Relaxed structures from a DFT study of the Σ19 (532)[-111] symmetric tilt grain boundary in bcc Mo

They can include metastable forms and reference structures, such as a clean host or a free molecule. Learned potentials proposed many of the starting structures, and made any amorphous part.

One form of the boundary (Mo50), relaxed in r2SCAN:
{"group": "P2_1", "cell": {"a": 2.729, "b": 25.944, "c": 11.251, "beta": 94.64}, "sites": [["Mo", "2a", 0.0036, 0.707, 0.4342], ["Mo", "2a", 0.0268, 0.9059, 0.6303], ["Mo", "2a", 0.0635, 0.5376, 0.6023], ["Mo", "2a", 0.0807, 0.0617, 0.7902], ["Mo", "2a", 0.092, 0.7719, 0.86], ["Mo", "2a", 0.1058, 0.3768, 0.7603], ["Mo", "2a", 0.1512, 0.22, 0.9449], ["Mo", "2a", 0.1528, 0.6708, 0.8415], ["Mo", "2a", 0.1572, 0.9211, 0.0313], ["Mo", "2a", 0.1883, 0.52, 0.998], ["Mo", "2a", 0.1928, 0.0756, 0.186], ["Mo", "2a", 0.2338, 0.3676, 0.1543], ["Mo", "2a", 0.2596, 0.7735, 0.256], ["Mo", "2a", 0.2629, 0.6616, 0.2354], ["Mo", "2a", 0.2807, 0.9378, 0.4208], ["Mo", "2a", 0.2844, 0.2256, 0.3473], ["Mo", "2a", 0.3128, 0.5024, 0.3937], ["Mo", "2a", 0.3463, 0.102, 0.5828], ["Mo", "2a", 0.3562, 0.8144, 0.6557], ["Mo", "2a", 0.3629, 0.334, 0.5573], ["Mo", "2a", 0.3982, 0.6336, 0.6255], ["Mo", "2a", 0.4241, 0.9637, 0.818], ["Mo", "2a", 0.4582, 0.4776, 0.7861], ["Mo", "2a", 0.4722, 0.1186, 0.9729], ["Mo", "2a", 0.4979, 0.8217, 0.0531]]}

One form of the boundary (Mo50), relaxed in r2SCAN:
{"group": "P2_1", "cell": {"a": 2.729, "b": 25.943, "c": 11.251, "beta": 94.64}, "sites": [["Mo", "2a", 0.0217, 0.0014, 0.7885], ["Mo", "2a", 0.0422, 0.3454, 0.372], ["Mo", "2a", 0.0563, 0.6471, 0.4378], ["Mo", "2a", 0.0827, 0.1581, 0.9465], ["Mo", "2a", 0.1013, 0.8612, 0.029], ["Mo", "2a", 0.1201, 0.4771, 0.6041], ["Mo", "2a", 0.1397, 0.0158, 0.1843], ["Mo", "2a", 0.1677, 0.3173, 0.7621], ["Mo", "2a", 0.2009, 0.1645, 0.3471], ["Mo", "2a", 0.2025, 0.6116, 0.8433], ["Mo", "2a", 0.2217, 0.8777, 0.4192], ["Mo", "2a", 0.2285, 0.7128, 0.256], ["Mo", "2a", 0.2324, 0.7532, 0.6533], ["Mo", "2a", 0.2443, 0.4595, 0.0001], ["Mo", "2a", 0.2668, 0.3073, 0.1559], ["Mo", "2a", 0.2879, 0.0416, 0.5814], ["Mo", "2a", 0.3292, 0.6018, 0.2364], ["Mo", "2a", 0.3717, 0.4417, 0.3953], ["Mo", "2a", 0.3735, 0.9034, 0.8162], ["Mo", "2a", 0.4122, 0.0581, 0.9715], ["Mo", "2a", 0.428, 0.2736, 0.5606], ["Mo", "2a", 0.4303, 0.7616, 0.0548], ["Mo", "2a", 0.4523, 0.2078, 0.1419], ["Mo", "2a", 0.4611, 0.5735, 0.6273], ["Mo", "2a", 0.4851, 0.9174, 0.2119]]}

The cleaved cell (Mo50), relaxed in r2SCAN:
50
Lattice="2.7287 0 0 -0.9096 11.2137 0 0 0 38.9438" pbc="T T F"
Mo 1.374 7.37 7.067
Mo 2.279 0.559 7.532
Mo 2.286 5.019 7.967
Mo -0.441 9.447 8.367
Mo 0.512 2.666 8.841
Mo 0.543 7.083 9.408
Mo 1.459 0.299 9.883
Mo 1.445 4.729 10.399
Mo 1.446 9.15 10.937
Mo 2.338 2.358 11.402
Mo -0.388 6.791 12.003
Mo -0.407 11.193 12.474
Mo 0.503 4.443 12.959
Mo 0.512 8.839 13.544
Mo 1.401 2.052 13.942
Mo 1.428 6.517 14.587
Mo 1.407 10.878 15.02
Mo 2.318 4.166 15.442
Mo -0.408 8.545 16.159
Mo 0.49 1.74 16.427
Mo 0.473 6.272 17.277
Mo 0.492 10.62 17.607
Mo 1.437 3.877 17.817
Mo 2.33 1.567 18.91
Mo 1.333 8.338 18.868
Mo 0.471 3.868 20.118
Mo -0.448 10.582 20.249
Mo 2.2 6.333 20.571
Mo 2.192 1.749 21.531
Mo 1.316 8.556 21.77
Mo 1.318 4.184 22.493
Mo 0.419 10.879 22.901
Mo 0.42 6.527 23.324
Mo 0.377 2.057 23.996
Mo -0.488 8.837 24.392
Mo 2.207 4.445 24.964
Mo 1.31 11.191 25.45
Mo 1.331 6.79 25.926
Mo 1.307 2.361 26.494
Mo 0.423 9.131 26.951
Mo 0.424 4.721 27.521
Mo 0.432 0.29 28.027
Mo -0.465 7.077 28.525
Mo 2.266 2.662 29.069
Mo 1.356 9.431 29.541
Mo 1.332 5.021 30.095
Mo 1.274 0.587 30.591
Mo 0.372 7.363 30.968
Mo 0.361 2.919 31.417
Mo -0.543 9.711 31.877

The cleaved cell (Mo50), relaxed in r2SCAN:
50
Lattice="2.7287 0 0 -0.9096 11.2137 0 0 0 38.9438" pbc="T T F"
Mo 0.499 9.663 6.818
Mo 1.358 7.375 7.724
Mo 2.256 0.526 8.194
Mo 2.311 5.013 8.681
Mo -0.404 9.41 9.163
Mo 0.517 2.655 9.546
Mo 0.505 7.045 10.168
Mo 1.43 0.282 10.642
Mo 1.42 4.688 11.143
Mo 1.416 9.118 11.73
Mo 2.31 2.337 12.136
Mo -0.407 6.755 12.741
Mo -0.426 11.172 13.22
Mo 0.481 4.41 13.693
Mo 0.509 8.81 14.292
Mo 1.38 2.029 14.677
Mo 1.412 6.496 15.34
Mo 1.392 10.847 15.769
Mo 2.298 4.145 16.178
Mo -0.433 8.521 16.92
Mo 0.469 1.717 17.164
Mo 0.454 6.247 18.044
Mo 0.472 10.608 18.357
Mo 1.416 3.851 18.547
Mo 2.307 1.562 19.649
Mo 1.309 8.333 19.616
Mo 0.444 3.89 20.844
Mo -0.47 10.589 20.995
Mo 2.177 6.347 21.336
Mo 2.173 1.771 22.268
Mo 1.293 8.575 22.53
Mo 1.297 4.207 23.229
Mo 0.392 10.903 23.644
Mo 0.395 6.55 24.077
Mo 0.356 2.079 24.732
Mo -0.525 8.865 25.14
Mo 2.185 4.474 25.697
Mo 2.204 0.001 26.197
Mo 1.304 6.823 26.667
Mo 1.29 2.382 27.23
Mo 0.411 9.162 27.734
Mo 0.403 4.762 28.261
Mo 0.413 0.31 28.777
Mo -0.474 7.12 29.279
Mo 2.229 2.677 29.796
Mo 1.315 9.476 30.321
Mo 1.247 5.05 30.823
Mo 1.252 0.608 31.214
Mo 0.343 7.378 31.634
Mo 0.335 2.965 32.126
